Relaxed structures: Fm-3m ThP(100) on Fm-3m Cu(111)

5 cells of ThP(100) on 15 of Cu(111), with [031] along [3-41]; the film is strained by +0.2% and −3.6% in the plane and +0.6% along its normal. The learned potential PET-MAD placed the film on the substrate, for up to three pairs of terminations. DFT then relaxed up to 6 Å on each side of the interface, with the rest of the substrate held and the rest of the film rigid, and the same atoms of each slab alone.

The interface (90 Cu, 20 P and 20 Th atoms), relaxed in r2SCAN+rVV10:
130
Lattice="-2.5239 8.7432 0 -8.8338 -2.1858 0 0 0 34.56" pbc="T T F"
Cu -7.571 -1.462 6.548
Cu -8.833 0.724 6.548
Cu -6.309 0.724 6.548
Cu -3.785 0.724 6.548
Cu -1.261 0.724 6.548
Cu -10.095 2.909 6.548
Cu -7.571 2.909 6.548
Cu -5.047 2.909 6.548
Cu -2.523 2.909 6.548
Cu -8.833 5.095 6.548
Cu -6.309 5.095 6.548
Cu -3.785 5.095 6.548
Cu -7.571 7.281 6.548
Cu -5.047 7.281 6.548
Cu -2.523 7.281 6.548
Cu -8.834 -0.734 8.575
Cu -6.31 -0.734 8.575
Cu -3.786 -0.734 8.575
Cu -7.572 1.452 8.575
Cu -5.048 1.452 8.575
Cu -2.524 1.452 8.575
Cu -8.834 3.638 8.575
Cu -6.31 3.638 8.575
Cu -3.786 3.638 8.575
Cu -1.262 3.638 8.575
Cu -10.096 5.823 8.575
Cu -7.572 5.824 8.575
Cu -5.048 5.824 8.575
Cu -2.524 5.824 8.575
Cu -3.786 8.009 8.575
Cu -8.829 -2.184 10.608
Cu -7.567 0.002 10.608
Cu -5.043 0.002 10.608
Cu -2.519 0.002 10.608
Cu -8.829 2.188 10.608
Cu -6.305 2.188 10.608
Cu -3.781 2.188 10.608
Cu -1.257 2.188 10.608
Cu -10.091 4.374 10.608
Cu -7.567 4.374 10.608
Cu -5.043 4.374 10.608
Cu -2.519 4.374 10.608
Cu -8.829 6.559 10.608
Cu -6.305 6.559 10.608
Cu -3.781 6.559 10.608
Cu -8.818 0.741 12.65
Cu -3.769 0.739 12.649
Cu -5.034 2.917 12.645
Cu -8.821 5.082 12.644
Cu -3.767 5.092 12.649
Cu -5.04 7.268 12.648
Cu -7.563 -1.467 12.655
Cu -6.306 0.717 12.671
Cu -1.257 0.724 12.665
Cu -10.085 2.91 12.658
Cu -7.556 2.906 12.674
Cu -2.511 2.901 12.679
Cu -6.297 5.099 12.664
Cu -7.573 7.295 12.655
Cu -2.517 7.293 12.662
Cu -3.759 -0.701 14.642
Cu -6.344 -0.772 14.747
Cu -8.823 -0.674 14.652
Cu -5.053 1.484 14.666
Cu -8.824 3.62 14.717
Cu -6.277 3.643 14.701
Cu -1.255 3.637 14.705
Cu -3.768 3.651 14.711
Cu -10.041 5.801 14.689
Cu -7.582 5.847 14.662
Cu -5.001 5.792 14.718
Cu -2.51 5.857 14.687
Cu -3.826 7.985 14.708
Cu -2.495 1.419 14.755
Cu -7.537 1.453 14.751
Cu -8.818 -2.164 16.502
Cu -5.028 0.008 16.584
Cu -6.301 6.599 16.577
Cu -8.84 2.159 16.741
Cu -3.798 2.174 16.679
Cu -7.551 4.425 16.66
Cu -2.512 4.429 16.712
Cu -6.309 2.232 16.847
Cu -1.25 2.184 16.792
Cu -10.09 4.407 16.793
Cu -7.582 -0.001 16.864
Cu -5.032 4.365 16.854
Cu -3.758 6.593 16.857
Cu -2.532 0.014 17.057
Cu -8.801 6.58 17.055
P -8.688 0.677 19.066
P -5.663 3.309 19.09
P -2.641 5.941 19.062
Th -8.822 -2.157 19.215
Th -5.76 0.452 19.268
Th -2.765 3.087 19.271
Th -8.558 3.534 19.276
Th -5.575 6.168 19.268
P -2.871 0.248 19.371
P -8.464 6.372 19.37
Th -8.692 0.688 22.148
P -8.821 -2.153 22.154
Th -2.883 0.25 22.226
P -5.793 0.475 22.175
P -2.761 3.097 22.174
Th -5.666 3.311 22.157
P -8.571 3.526 22.176
Th -2.64 5.935 22.15
P -5.538 6.147 22.175
Th -8.45 6.372 22.226
Th -8.82 -2.153 25.109
P -2.89 0.251 25.12
Th -5.791 0.47 25.109
P -8.696 0.689 25.12
Th -2.762 3.093 25.109
P -5.667 3.312 25.12
Th -8.567 3.53 25.109
P -2.638 5.935 25.12
Th -5.539 6.153 25.109
P -8.443 6.372 25.12
Th -2.89 0.246 27.917
Th -8.695 0.683 27.917
Th -5.667 3.306 27.917
Th -2.638 5.929 27.917
Th -8.443 6.366 27.917
P -8.82 -2.157 28.123
P -5.792 0.466 28.123
P -2.763 3.089 28.123
P -8.568 3.526 28.123
P -5.539 6.149 28.123

The strained slab of Fm-3m ThP(100) alone (20 P and 20 Th atoms), relaxed in r2SCAN+rVV10:
40
Lattice="-2.5239 8.7432 0 -8.8338 -2.1858 0 0 0 22.4" pbc="T T F"
P -2.89 0.253 6.7
P -8.695 0.69 6.7
P -5.666 3.313 6.7
P -2.637 5.936 6.7
P -8.442 6.373 6.7
Th -8.821 -2.151 6.921
Th -5.792 0.472 6.921
Th -2.763 3.095 6.921
Th -8.568 3.532 6.921
Th -5.54 6.155 6.921
P -8.822 -2.148 9.739
Th -2.89 0.256 9.733
P -5.793 0.474 9.739
Th -8.696 0.693 9.733
P -2.764 3.097 9.739
Th -5.667 3.316 9.733
P -8.569 3.534 9.739
Th -2.638 5.939 9.733
P -5.54 6.157 9.739
Th -8.443 6.376 9.733
Th -8.821 -2.146 12.654
P -2.892 0.258 12.664
Th -5.793 0.477 12.654
P -8.697 0.695 12.664
Th -2.764 3.1 12.654
P -5.668 3.318 12.664
Th -8.569 3.537 12.654
P -2.64 5.941 12.664
Th -5.54 6.16 12.654
P -8.445 6.378 12.664
Th -2.892 0.252 15.462
Th -8.697 0.689 15.462
Th -5.668 3.312 15.462
Th -2.64 5.935 15.462
Th -8.445 6.372 15.462
P -8.822 -2.151 15.668
P -5.793 0.472 15.668
P -2.764 3.095 15.668
P -8.569 3.532 15.668
P -5.541 6.155 15.668
